Relaxed point defects in Co21Al2B6 (Fm-3m)

Each is one defect in a periodic cell, named by the atoms that it adds and removes. Nearby atoms may have rearranged, and its site needn't be the most stable one. Unless it was free, the lattice is the bulk crystal's, which may come from another functional.

Cu in place of one Co atom (Al8B24Co83Cu, net moment 104.2 μB), relaxed in r2SCAN:
116
Lattice="0 0 -10.3853 10.3853 0 0 0 -10.3853 0" pbc="T T T"
Co 3.97 -9.163 -9.163
Co 6.415 -9.163 -9.163
Co 1.222 -6.415 -9.163
Co 9.163 -6.415 -9.163
Co 1.222 -3.97 -9.163
Co 9.163 -3.97 -9.163
Co 3.97 -1.222 -9.163
Co 6.415 -1.222 -9.163
Co 0 -8.607 -8.607
Co 5.193 -6.97 -8.611
Co 3.415 -5.193 -8.611
Co 6.97 -5.193 -8.611
Co 5.193 -3.415 -8.611
Co 0 -1.778 -8.607
Co 1.778 0 -8.607
Co 8.607 0 -8.607
B 0 -5.193 -8.066
B 5.193 0 -8.066
Al 2.597 -7.788 -7.788
Al 7.788 -7.788 -7.788
Al 2.597 -2.597 -7.788
Al 7.788 -2.597 -7.788
B 5.193 -5.193 -7.521
B 0 0 -7.516
Co 5.193 -8.611 -6.97
Co 0 -6.971 -6.971
Co 1.774 -5.193 -6.97
Co 8.611 -5.193 -6.97
Co 0 -3.414 -6.971
Co 5.193 -1.774 -6.97
Co 3.414 0 -6.971
Co 6.971 0 -6.971
Co 1.222 -9.163 -6.415
Co 9.163 -9.163 -6.415
Co 3.971 -6.414 -6.414
Co 6.414 -6.414 -6.414
Co 3.971 -3.971 -6.414
Co 6.414 -3.971 -6.414
Co 1.222 -1.222 -6.415
Co 9.163 -1.222 -6.415
Co 3.415 -8.611 -5.193
Co 6.97 -8.611 -5.193
B 0 -8.066 -5.193
B 5.193 -7.521 -5.193
Co 1.774 -6.97 -5.193
Co 8.611 -6.97 -5.193
Co 0 -5.193 -5.193
B 2.865 -5.193 -5.193
B 7.521 -5.193 -5.193
Co 1.774 -3.415 -5.193
Co 8.611 -3.415 -5.193
B 5.193 -2.865 -5.193
B 0 -2.32 -5.193
Co 3.415 -1.774 -5.193
Co 6.97 -1.774 -5.193
B 2.32 0 -5.193
Co 5.193 0 -5.193
B 8.066 0 -5.193
Co 1.222 -9.163 -3.97
Co 9.163 -9.163 -3.97
Co 3.971 -6.414 -3.971
Co 6.414 -6.414 -3.971
Co 3.971 -3.971 -3.971
Co 6.414 -3.971 -3.971
Co 1.222 -1.222 -3.97
Co 9.163 -1.222 -3.97
Co 5.193 -8.611 -3.415
Co 0 -6.971 -3.414
Co 1.774 -5.193 -3.415
Co 8.611 -5.193 -3.415
Co 0 -3.414 -3.414
Co 5.193 -1.774 -3.415
Co 3.414 0 -3.414
Co 6.971 0 -3.414
B 5.193 -5.193 -2.865
B 0 0 -2.87
Al 2.597 -7.788 -2.597
Al 7.788 -7.788 -2.597
Al 2.597 -2.597 -2.597
Al 7.788 -2.597 -2.597
B 0 -5.193 -2.32
B 5.193 0 -2.32
Co 0 -8.607 -1.778
Co 5.193 -6.97 -1.774
Co 3.415 -5.193 -1.774
Co 6.97 -5.193 -1.774
Co 5.193 -3.415 -1.774
Co 0 -1.778 -1.778
Co 1.778 0 -1.778
Co 8.607 0 -1.778
Co 3.97 -9.163 -1.222
Co 6.415 -9.163 -1.222
Co 1.222 -6.415 -1.222
Co 9.163 -6.415 -1.222
Co 1.222 -3.97 -1.222
Co 9.163 -3.97 -1.222
Co 3.97 -1.222 -1.222
Co 6.415 -1.222 -1.222
Co 1.778 -8.607 0
Co 8.607 -8.607 0
B 5.193 -8.066 0
B 0 -7.516 0
Co 3.414 -6.971 0
Co 6.971 -6.971 0
B 2.32 -5.193 0
Co 5.193 -5.193 0
B 8.066 -5.193 0
Co 3.414 -3.414 0
Co 6.971 -3.414 0
B 0 -2.87 0
B 5.193 -2.32 0
Co 1.778 -1.778 0
Co 8.607 -1.778 0
Cu 0 0 0
B 2.87 0 0
B 7.516 0 0

Cu in place of one Al atom (Al7B24Co84Cu, net moment 110.1 μB), relaxed in r2SCAN:
116
Lattice="0 0 -10.3853 10.3853 0 0 0 -10.3853 0" pbc="T T T"
Co 1.772 -8.613 -10.377
Co 8.605 -8.613 -10.381
Co 3.421 -6.965 -10.377
Co 6.972 -6.965 -10.381
Co 3.42 -3.413 -10.381
Co 1.772 -1.78 -10.381
Co 3.961 -9.154 -9.154
Co 6.402 -9.165 -9.165
Co 1.231 -6.424 -9.154
Co 9.176 -6.412 -9.165
Co 1.22 -3.983 -9.165
Co 9.16 -3.967 -9.162
Co 3.973 -1.209 -9.165
Co 6.418 -1.225 -9.162
Co 1.772 -10.377 -8.613
Co 8.605 -10.381 -8.613
Co 0.008 -8.613 -8.613
Co 5.185 -6.965 -8.613
Co 3.421 -5.201 -8.613
Co 6.972 -5.197 -8.613
Co 5.188 -3.413 -8.613
Co 0.004 -1.78 -8.613
B 10.368 -5.176 -8.049
B 5.209 -0.017 -8.049
Cu 2.596 -7.789 -7.789
Al 7.789 -7.789 -7.789
Al 2.596 -2.596 -7.789
Al 7.789 -2.596 -7.789
B 5.209 -5.176 -7.529
B 10.368 -0.017 -7.529
Co 3.421 -10.377 -6.965
Co 6.972 -10.381 -6.965
Co 5.185 -8.613 -6.965
Co 0.008 -6.965 -6.965
Co 1.772 -5.201 -6.965
Co 8.605 -5.197 -6.965
Co 0.004 -3.413 -6.965
Co 5.188 -1.78 -6.965
Co 1.231 -9.154 -6.424
Co 9.176 -9.165 -6.412
Co 3.961 -6.424 -6.424
Co 6.402 -6.412 -6.412
Co 3.973 -3.983 -6.412
Co 6.418 -3.967 -6.416
Co 1.22 -1.209 -6.412
Co 9.16 -1.225 -6.416
Co 3.421 -8.613 -5.201
Co 6.972 -8.613 -5.197
B 10.368 -8.049 -5.176
B 5.209 -7.529 -5.176
Co 1.772 -6.965 -5.201
Co 8.605 -6.965 -5.197
B 2.857 -5.176 -5.176
B 7.512 -5.19 -5.19
Co 10.383 -5.19 -5.19
Co 1.772 -3.413 -5.197
Co 8.609 -3.416 -5.191
B 5.195 -2.873 -5.19
B 10.383 -2.319 -5.19
Co 3.42 -1.78 -5.197
Co 6.969 -1.776 -5.191
B 2.336 -0.017 -5.176
Co 5.195 -0.003 -5.19
B 8.066 -0.002 -5.19
Co 1.22 -9.165 -3.983
Co 9.16 -9.162 -3.967
Co 3.973 -6.412 -3.983
Co 6.418 -6.416 -3.967
Co 3.969 -3.967 -3.967
Co 6.414 -3.971 -3.971
Co 1.223 -1.225 -3.967
Co 9.164 -1.222 -3.971
Co 3.42 -10.381 -3.413
Co 5.188 -8.613 -3.413
Co 0.004 -6.965 -3.413
Co 1.772 -5.197 -3.413
Co 8.609 -5.191 -3.416
Co 10.383 -3.416 -3.416
Co 5.194 -1.776 -3.416
Co 6.969 -0.002 -3.416
B 5.195 -5.19 -2.873
B 10.383 -0.002 -2.873
Al 2.596 -7.789 -2.596
Al 7.789 -7.789 -2.596
Al 2.596 -2.596 -2.596
Al 7.789 -2.596 -2.596
B 10.383 -5.19 -2.319
B 5.195 -0.002 -2.319
Co 1.772 -10.381 -1.78
Co 0.004 -8.613 -1.78
Co 5.188 -6.965 -1.78
Co 3.42 -5.197 -1.78
Co 6.969 -5.191 -1.776
Co 5.194 -3.416 -1.776
Co 10.383 -1.776 -1.776
Co 8.609 -0.002 -1.776
Co 3.973 -9.165 -1.209
Co 6.418 -9.162 -1.225
Co 1.22 -6.412 -1.209
Co 9.16 -6.416 -1.225
Co 1.223 -3.967 -1.225
Co 9.164 -3.971 -1.222
Co 3.969 -1.225 -1.225
Co 6.414 -1.222 -1.222
B 5.209 -8.049 -0.017
B 10.368 -7.529 -0.017
B 2.336 -5.176 -0.017
Co 5.195 -5.19 -0.003
B 8.066 -5.19 -0.002
Co 6.969 -3.416 -0.002
B 10.383 -2.873 -0.002
B 5.195 -2.319 -0.002
Co 8.609 -1.776 -0.002
B 2.857 -0.017 -0.017
B 7.512 -0.002 -0.002
Co 10.383 -0.003 -0.003

Cu in place of one B atom (Al8B23Co84Cu, net moment 108.9 μB), relaxed in r2SCAN:
116
Lattice="0 0 -10.3853 10.3853 0 0 0 -10.3853 0" pbc="T T T"
Co 6.443 -9.161 -9.161
Co 1.213 -6.397 -9.152
Co 9.151 -6.401 -9.15
Co 1.213 -3.989 -9.152
Co 9.151 -3.984 -9.15
Co 6.443 -1.225 -9.161
Co 4.048 -9.086 -9.086
Co 4.048 -1.3 -9.086
Co 10.333 -8.6 -8.6
Co 5.211 -6.951 -8.6
Co 3.424 -5.193 -8.611
Co 6.967 -5.193 -8.604
Co 5.211 -3.434 -8.6
Co 10.333 -1.785 -8.6
Co 8.642 0 -8.62
Co 1.671 0 -8.457
B 10.373 -5.193 -8.028
B 5.234 0 -8.02
Al 2.586 -7.755 -7.755
Al 7.779 -7.772 -7.772
Al 2.586 -2.63 -7.755
Al 7.779 -2.613 -7.772
B 5.193 -5.193 -7.503
B 10.334 0 -7.433
Co 5.211 -8.6 -6.951
Co 10.381 -6.959 -6.959
Co 1.786 -5.193 -6.965
Co 8.6 -5.193 -6.956
Co 10.381 -3.426 -6.959
Co 5.211 -1.785 -6.951
Co 3.438 0 -6.965
Co 6.989 0 -6.968
Co 1.213 -9.152 -6.397
Co 9.151 -9.15 -6.401
Co 3.979 -6.407 -6.407
Co 6.414 -6.41 -6.41
Co 3.979 -3.978 -6.407
Co 6.414 -3.976 -6.41
Co 1.213 -1.233 -6.397
Co 9.151 -1.235 -6.401
Co 3.424 -8.611 -5.193
Co 6.967 -8.604 -5.193
B 10.373 -8.028 -5.193
B 5.193 -7.503 -5.193
Co 1.786 -6.965 -5.193
Co 8.6 -6.956 -5.193
Co 0.015 -5.193 -5.193
B 2.867 -5.193 -5.193
B 7.509 -5.193 -5.193
Co 1.786 -3.42 -5.193
Co 8.6 -3.429 -5.193
B 5.193 -2.882 -5.193
B 10.373 -2.357 -5.193
Co 3.424 -1.774 -5.193
Co 6.967 -1.782 -5.193
B 2.335 0 -5.193
Co 5.197 0 -5.193
B 8.052 0 -5.193
Co 1.213 -9.152 -3.989
Co 9.151 -9.15 -3.984
Co 3.979 -6.407 -3.978
Co 6.414 -6.41 -3.976
Co 3.979 -3.978 -3.978
Co 6.414 -3.976 -3.976
Co 1.213 -1.233 -3.989
Co 9.151 -1.235 -3.984
Co 5.211 -8.6 -3.434
Co 10.381 -6.959 -3.426
Co 1.786 -5.193 -3.42
Co 8.6 -5.193 -3.429
Co 10.381 -3.426 -3.426
Co 5.211 -1.785 -3.434
Co 3.438 0 -3.42
Co 6.989 0 -3.417
B 10.334 0 -2.952
B 5.193 -5.193 -2.882
Al 2.586 -7.755 -2.63
Al 7.779 -7.772 -2.613
Al 2.586 -2.63 -2.63
Al 7.779 -2.613 -2.613
B 10.373 -5.193 -2.357
B 5.234 0 -2.366
Co 1.671 0 -1.928
Co 10.333 -8.6 -1.785
Co 5.211 -6.951 -1.785
Co 3.424 -5.193 -1.774
Co 6.967 -5.193 -1.782
Co 5.211 -3.434 -1.785
Co 10.333 -1.785 -1.785
Co 8.642 0 -1.765
Co 4.048 -9.086 -1.3
Co 4.048 -1.3 -1.3
Co 6.443 -9.161 -1.225
Co 1.213 -6.397 -1.233
Co 9.151 -6.401 -1.235
Co 1.213 -3.989 -1.233
Co 9.151 -3.984 -1.235
Co 6.443 -1.225 -1.225
Co 8.642 -8.62 0
Co 1.671 -8.457 0
B 5.234 -8.02 0
B 10.334 -7.433 0
Co 3.438 -6.965 0
Co 6.989 -6.968 0
B 2.335 -5.193 0
Co 5.197 -5.193 0
B 8.052 -5.193 0
Co 3.438 -3.42 0
Co 6.989 -3.417 0
B 10.334 -2.952 0
B 5.234 -2.366 0
Co 1.671 -1.928 0
Co 8.642 -1.765 0
Co 0.12 0 0
Cu 2.778 0 0
B 7.524 0 0

Sn in place of one Co atom (Al8B24Co83Sn, net moment 104.3 μB), relaxed in r2SCAN:
116
Lattice="0 0 -10.3853 10.3853 0 0 0 -10.3853 0" pbc="T T T"
Co 3.978 -9.162 -9.162
Co 6.408 -9.162 -9.162
Co 1.224 -6.408 -9.162
Co 9.162 -6.408 -9.162
Co 1.224 -3.978 -9.162
Co 9.162 -3.978 -9.162
Co 3.978 -1.224 -9.162
Co 6.408 -1.224 -9.162
Co 0 -8.565 -8.565
Co 5.193 -6.966 -8.606
Co 3.419 -5.193 -8.606
Co 6.966 -5.193 -8.606
Co 5.193 -3.419 -8.606
Co 0 -1.821 -8.565
Co 1.821 0 -8.565
Co 8.565 0 -8.565
B 0 -5.193 -8.058
B 5.193 0 -8.058
Al 2.593 -7.793 -7.793
Al 7.793 -7.793 -7.793
Al 2.593 -2.593 -7.793
Al 7.793 -2.593 -7.793
B 5.193 -5.193 -7.514
B 0 0 -7.505
Co 5.193 -8.606 -6.966
Co 0 -6.957 -6.957
Co 1.779 -5.193 -6.966
Co 8.606 -5.193 -6.966
Co 0 -3.429 -6.957
Co 5.193 -1.779 -6.966
Co 3.429 0 -6.957
Co 6.957 0 -6.957
Co 1.224 -9.162 -6.408
Co 9.162 -9.162 -6.408
Co 3.971 -6.414 -6.414
Co 6.414 -6.414 -6.414
Co 3.971 -3.971 -6.414
Co 6.414 -3.971 -6.414
Co 1.224 -1.224 -6.408
Co 9.162 -1.224 -6.408
Co 3.419 -8.606 -5.193
Co 6.966 -8.606 -5.193
B 0 -8.058 -5.193
B 5.193 -7.514 -5.193
Co 1.779 -6.966 -5.193
Co 8.606 -6.966 -5.193
Co 0 -5.193 -5.193
B 2.871 -5.193 -5.193
B 7.514 -5.193 -5.193
Co 1.779 -3.419 -5.193
Co 8.606 -3.419 -5.193
B 5.193 -2.871 -5.193
B 0 -2.327 -5.193
Co 3.419 -1.779 -5.193
Co 6.966 -1.779 -5.193
B 2.327 0 -5.193
Co 5.193 0 -5.193
B 8.058 0 -5.193
Co 1.224 -9.162 -3.978
Co 9.162 -9.162 -3.978
Co 3.971 -6.414 -3.971
Co 6.414 -6.414 -3.971
Co 3.971 -3.971 -3.971
Co 6.414 -3.971 -3.971
Co 1.224 -1.224 -3.978
Co 9.162 -1.224 -3.978
Co 5.193 -8.606 -3.419
Co 0 -6.957 -3.429
Co 1.779 -5.193 -3.419
Co 8.606 -5.193 -3.419
Co 0 -3.429 -3.429
Co 5.193 -1.779 -3.419
Co 3.429 0 -3.429
Co 6.957 0 -3.429
B 5.193 -5.193 -2.871
B 0 0 -2.88
Al 2.593 -7.793 -2.593
Al 7.793 -7.793 -2.593
Al 2.593 -2.593 -2.593
Al 7.793 -2.593 -2.593
B 0 -5.193 -2.327
B 5.193 0 -2.327
Co 0 -8.565 -1.821
Co 5.193 -6.966 -1.779
Co 3.419 -5.193 -1.779
Co 6.966 -5.193 -1.779
Co 5.193 -3.419 -1.779
Co 0 -1.821 -1.821
Co 1.821 0 -1.821
Co 8.565 0 -1.821
Co 3.978 -9.162 -1.224
Co 6.408 -9.162 -1.224
Co 1.224 -6.408 -1.224
Co 9.162 -6.408 -1.224
Co 1.224 -3.978 -1.224
Co 9.162 -3.978 -1.224
Co 3.978 -1.224 -1.224
Co 6.408 -1.224 -1.224
Co 1.821 -8.565 0
Co 8.565 -8.565 0
B 5.193 -8.058 0
B 0 -7.505 0
Co 3.429 -6.957 0
Co 6.957 -6.957 0
B 2.327 -5.193 0
Co 5.193 -5.193 0
B 8.058 -5.193 0
Co 3.429 -3.429 0
Co 6.957 -3.429 0
B 0 -2.88 0
B 5.193 -2.327 0
Co 1.821 -1.821 0
Co 8.565 -1.821 0
Sn 0 0 0
B 2.88 0 0
B 7.505 0 0

Sn in place of one Al atom (Al7B24Co84Sn, net moment 106.3 μB), relaxed in r2SCAN:
116
Lattice="0 0 -10.3853 10.3853 0 0 0 -10.3853 0" pbc="T T T"
Co 4.017 -9.21 -9.21
Co 6.434 -9.167 -9.167
Co 1.176 -6.368 -9.21
Co 9.144 -6.411 -9.167
Co 1.218 -3.951 -9.167
Co 9.163 -3.971 -9.17
Co 3.974 -1.241 -9.167
Co 6.415 -1.222 -9.17
Co 10.35 -8.614 -8.614
Co 5.228 -6.964 -8.614
Co 3.422 -5.157 -8.614
Co 6.97 -5.185 -8.608
Co 5.2 -3.415 -8.608
Co 10.378 -1.777 -8.608
Co 1.771 -0.035 -8.614
Co 8.608 -0.008 -8.608
B 10.383 -5.19 -8.059
B 5.195 -0.003 -8.059
Sn 2.596 -7.789 -7.789
Al 7.789 -7.789 -7.789
Al 2.596 -2.596 -7.789
Al 7.789 -2.596 -7.789
B 5.195 -5.19 -7.519
B 10.383 -0.003 -7.519
Co 5.228 -8.614 -6.964
Co 10.35 -6.964 -6.964
Co 1.771 -5.157 -6.964
Co 8.608 -5.185 -6.97
Co 10.378 -3.415 -6.97
Co 5.2 -1.777 -6.97
Co 3.422 -0.035 -6.964
Co 6.97 -0.008 -6.97
Co 1.176 -9.21 -6.368
Co 9.144 -9.167 -6.411
Co 4.017 -6.368 -6.368
Co 6.434 -6.411 -6.411
Co 3.974 -3.951 -6.411
Co 6.415 -3.971 -6.408
Co 1.218 -1.241 -6.411
Co 9.163 -1.222 -6.408
Co 3.422 -8.614 -5.157
Co 6.97 -8.608 -5.185
B 10.383 -8.059 -5.19
B 5.195 -7.519 -5.19
Co 1.771 -6.964 -5.157
Co 8.608 -6.97 -5.185
B 2.866 -5.19 -5.19
B 7.529 -5.189 -5.189
Co 10.381 -5.188 -5.188
Co 1.777 -3.415 -5.185
Co 8.607 -3.415 -5.189
B 5.196 -2.857 -5.189
B 10.382 -2.336 -5.189
Co 3.416 -1.777 -5.185
Co 6.97 -1.778 -5.189
B 2.326 -0.003 -5.19
Co 5.197 -0.005 -5.188
B 8.049 -0.003 -5.189
Co 1.218 -9.167 -3.951
Co 9.163 -9.17 -3.971
Co 3.974 -6.411 -3.951
Co 6.415 -6.408 -3.971
Co 3.977 -3.971 -3.971
Co 6.417 -3.968 -3.968
Co 1.216 -1.222 -3.971
Co 9.161 -1.224 -3.968
Co 5.2 -8.608 -3.415
Co 10.378 -6.97 -3.415
Co 1.777 -5.185 -3.415
Co 8.607 -5.189 -3.415
Co 10.382 -3.415 -3.415
Co 5.196 -1.778 -3.415
Co 3.416 -0.008 -3.415
Co 6.97 -0.003 -3.415
B 5.196 -5.189 -2.857
B 10.382 -0.003 -2.857
Al 2.596 -7.789 -2.596
Al 7.789 -7.789 -2.596
Al 2.596 -2.596 -2.596
Al 7.789 -2.596 -2.596
B 10.382 -5.189 -2.336
B 5.196 -0.003 -2.336
Co 10.378 -8.608 -1.777
Co 5.2 -6.97 -1.777
Co 3.416 -5.185 -1.777
Co 6.97 -5.189 -1.778
Co 5.196 -3.415 -1.778
Co 10.382 -1.778 -1.778
Co 1.777 -0.008 -1.777
Co 8.607 -0.003 -1.778
Co 3.974 -9.167 -1.241
Co 6.415 -9.17 -1.222
Co 1.218 -6.411 -1.241
Co 9.163 -6.408 -1.222
Co 1.216 -3.971 -1.222
Co 9.161 -3.968 -1.224
Co 3.977 -1.222 -1.222
Co 6.417 -1.224 -1.224
Co 1.771 -8.614 -0.035
Co 8.608 -8.608 -0.008
B 5.195 -8.059 -0.003
B 10.383 -7.519 -0.003
Co 3.422 -6.964 -0.035
Co 6.97 -6.97 -0.008
B 2.326 -5.19 -0.003
Co 5.197 -5.188 -0.005
B 8.049 -5.189 -0.003
Co 3.416 -3.415 -0.008
Co 6.97 -3.415 -0.003
B 10.382 -2.857 -0.003
B 5.196 -2.336 -0.003
Co 1.777 -1.777 -0.008
Co 8.607 -1.778 -0.003
B 2.866 -0.003 -0.003
B 7.529 -0.003 -0.003
Co 10.381 -0.005 -0.005

Sn in place of one B atom (Al8B23Co84Sn, net moment 107 μB), relaxed in r2SCAN:
116
Lattice="0 0 -10.3853 10.3853 0 0 0 -10.3853 0" pbc="T T T"
Co 0.097 -10.383 -10.384
B 10.308 -2.935 -10.384
Co 6.468 -9.157 -9.157
Co 1.192 -6.379 -9.156
Co 9.141 -6.395 -9.152
Co 1.193 -4.003 -9.155
Co 9.141 -3.988 -9.152
Co 6.469 -1.226 -9.157
Co 4.096 -1.433 -8.95
Co 4.096 -8.949 -8.95
Co 8.628 -10.384 -8.616
Co 10.359 -8.591 -8.592
Co 5.268 -6.916 -8.6
Co 3.436 -5.192 -8.617
Co 6.968 -5.191 -8.596
Co 5.267 -3.466 -8.599
Co 10.359 -1.791 -8.592
Co 1.625 0.001 -8.414
B 5.243 -10.384 -8.042
B 10.361 -5.191 -8.023
Al 7.814 -7.778 -7.778
Al 7.814 -2.605 -7.778
Al 2.492 -7.728 -7.728
Al 2.493 -2.655 -7.728
B 5.181 -5.191 -7.454
B 10.308 -10.384 -7.449
Co 3.45 -10.384 -6.953
Co 6.987 -10.384 -6.963
Co 10.372 -6.958 -6.959
Co 1.782 -5.192 -6.97
Co 10.372 -3.425 -6.959
Co 5.268 -8.599 -6.917
Co 8.605 -5.192 -6.95
Co 5.268 -1.784 -6.917
Co 1.192 -9.155 -6.38
Co 9.141 -9.151 -6.395
Co 3.967 -6.414 -6.414
Co 6.428 -6.413 -6.414
Co 3.967 -3.97 -6.414
Co 6.428 -3.97 -6.413
Co 1.192 -1.228 -6.38
Co 9.141 -1.231 -6.395
B 2.322 -10.384 -5.192
Co 5.217 -10.384 -5.191
B 8.059 -10.384 -5.192
Co 3.436 -8.617 -5.192
Co 6.968 -8.596 -5.192
B 10.361 -8.023 -5.192
B 5.181 -7.453 -5.192
Co 1.782 -6.97 -5.192
Co 8.605 -6.949 -5.192
Co 0.029 -5.191 -5.192
B 2.875 -5.192 -5.192
B 7.514 -5.191 -5.192
Co 1.782 -3.413 -5.192
Co 8.605 -3.433 -5.192
B 5.181 -2.93 -5.192
B 10.361 -2.36 -5.192
Co 3.436 -1.766 -5.192
Co 6.968 -1.787 -5.192
Co 1.193 -9.155 -4.004
Co 9.141 -9.151 -3.988
Co 3.967 -6.414 -3.97
Co 6.428 -6.413 -3.97
Co 3.968 -3.97 -3.97
Co 6.428 -3.97 -3.97
Co 1.193 -1.228 -4.004
Co 9.141 -1.232 -3.988
Co 5.267 -8.599 -3.467
Co 5.267 -1.784 -3.467
Co 3.449 -10.384 -3.431
Co 6.988 -10.384 -3.421
Co 10.372 -6.958 -3.425
Co 1.782 -5.191 -3.413
Co 8.605 -5.192 -3.434
Co 10.372 -3.425 -3.425
B 10.308 -10.383 -2.935
B 5.181 -5.191 -2.93
Al 2.493 -7.728 -2.655
Al 2.494 -2.655 -2.656
Al 7.814 -7.778 -2.605
Al 7.814 -2.605 -2.606
B 10.361 -5.191 -2.361
B 5.243 0.001 -2.343
Co 1.625 0.001 -1.969
Co 8.628 -10.384 -1.767
Co 10.359 -8.591 -1.792
Co 5.268 -6.916 -1.784
Co 3.436 -5.192 -1.766
Co 6.968 -5.191 -1.788
Co 5.267 -3.466 -1.784
Co 10.359 -1.791 -1.792
Co 4.096 -8.95 -1.434
Co 4.096 -1.433 -1.434
Co 6.469 -9.157 -1.227
Co 1.192 -6.379 -1.228
Co 9.141 -6.395 -1.232
Co 1.193 -4.003 -1.229
Co 9.141 -3.988 -1.232
Co 6.469 -1.226 -1.226
Sn 2.947 -10.384 0.001
B 7.545 -10.384 0.001
Co 8.628 -8.616 0.001
Co 1.625 -8.414 0.001
B 5.243 -8.042 0.001
B 10.308 -7.449 0.001
Co 3.45 -6.952 0.001
Co 6.987 -6.962 0.001
B 2.322 -5.191 0.001
Co 5.217 -5.191 0.001
B 8.059 -5.191 0.001
Co 3.449 -3.43 0.001
Co 6.988 -3.42 0.001
B 5.243 -2.342 0.001
Co 1.625 -1.968 0
Co 8.628 -1.767 0.001

Zn in place of one Co atom (Al8B24Co83Zn, net moment 103.7 μB), relaxed in r2SCAN:
116
Lattice="0 0 -10.3853 10.3853 0 0 0 -10.3853 0" pbc="T T T"
Co 3.971 -9.163 -9.163
Co 6.414 -9.163 -9.163
Co 1.222 -6.414 -9.163
Co 9.163 -6.414 -9.163
Co 1.222 -3.971 -9.163
Co 9.163 -3.971 -9.163
Co 3.971 -1.222 -9.163
Co 6.414 -1.222 -9.163
Co 0 -8.598 -8.598
Co 5.193 -6.969 -8.611
Co 3.416 -5.193 -8.611
Co 6.969 -5.193 -8.611
Co 5.193 -3.416 -8.611
Co 0 -1.787 -8.598
Co 1.787 0 -8.598
Co 8.598 0 -8.598
B 0 -5.193 -8.065
B 5.193 0 -8.065
Al 2.595 -7.79 -7.79
Al 7.79 -7.79 -7.79
Al 2.595 -2.595 -7.79
Al 7.79 -2.595 -7.79
B 5.193 -5.193 -7.519
B 0 0 -7.517
Co 5.193 -8.611 -6.969
Co 0 -6.969 -6.969
Co 1.774 -5.193 -6.969
Co 8.611 -5.193 -6.969
Co 0 -3.416 -6.969
Co 5.193 -1.774 -6.969
Co 3.416 0 -6.969
Co 6.969 0 -6.969
Co 1.222 -9.163 -6.414
Co 9.163 -9.163 -6.414
Co 3.971 -6.414 -6.414
Co 6.414 -6.414 -6.414
Co 3.971 -3.971 -6.414
Co 6.414 -3.971 -6.414
Co 1.222 -1.222 -6.414
Co 9.163 -1.222 -6.414
Co 3.416 -8.611 -5.193
Co 6.969 -8.611 -5.193
B 0 -8.065 -5.193
B 5.193 -7.519 -5.193
Co 1.774 -6.969 -5.193
Co 8.611 -6.969 -5.193
Co 0 -5.193 -5.193
B 2.866 -5.193 -5.193
B 7.519 -5.193 -5.193
Co 1.774 -3.416 -5.193
Co 8.611 -3.416 -5.193
B 5.193 -2.866 -5.193
B 0 -2.32 -5.193
Co 3.416 -1.774 -5.193
Co 6.969 -1.774 -5.193
B 2.32 0 -5.193
Co 5.193 0 -5.193
B 8.065 0 -5.193
Co 1.222 -9.163 -3.971
Co 9.163 -9.163 -3.971
Co 3.971 -6.414 -3.971
Co 6.414 -6.414 -3.971
Co 3.971 -3.971 -3.971
Co 6.414 -3.971 -3.971
Co 1.222 -1.222 -3.971
Co 9.163 -1.222 -3.971
Co 5.193 -8.611 -3.416
Co 0 -6.969 -3.416
Co 1.774 -5.193 -3.416
Co 8.611 -5.193 -3.416
Co 0 -3.416 -3.416
Co 5.193 -1.774 -3.416
Co 3.416 0 -3.416
Co 6.969 0 -3.416
B 5.193 -5.193 -2.866
B 0 0 -2.868
Al 2.595 -7.79 -2.595
Al 7.79 -7.79 -2.595
Al 2.595 -2.595 -2.595
Al 7.79 -2.595 -2.595
B 0 -5.193 -2.32
B 5.193 0 -2.32
Co 0 -8.598 -1.787
Co 5.193 -6.969 -1.774
Co 3.416 -5.193 -1.774
Co 6.969 -5.193 -1.774
Co 5.193 -3.416 -1.774
Co 0 -1.787 -1.787
Co 1.787 0 -1.787
Co 8.598 0 -1.787
Co 3.971 -9.163 -1.222
Co 6.414 -9.163 -1.222
Co 1.222 -6.414 -1.222
Co 9.163 -6.414 -1.222
Co 1.222 -3.971 -1.222
Co 9.163 -3.971 -1.222
Co 3.971 -1.222 -1.222
Co 6.414 -1.222 -1.222
Co 1.787 -8.598 0
Co 8.598 -8.598 0
B 5.193 -8.065 0
B 0 -7.517 0
Co 3.416 -6.969 0
Co 6.969 -6.969 0
B 2.32 -5.193 0
Co 5.193 -5.193 0
B 8.065 -5.193 0
Co 3.416 -3.416 0
Co 6.969 -3.416 0
B 0 -2.868 0
B 5.193 -2.32 0
Co 1.787 -1.787 0
Co 8.598 -1.787 0
Zn 0 0 0
B 2.868 0 0
B 7.517 0 0
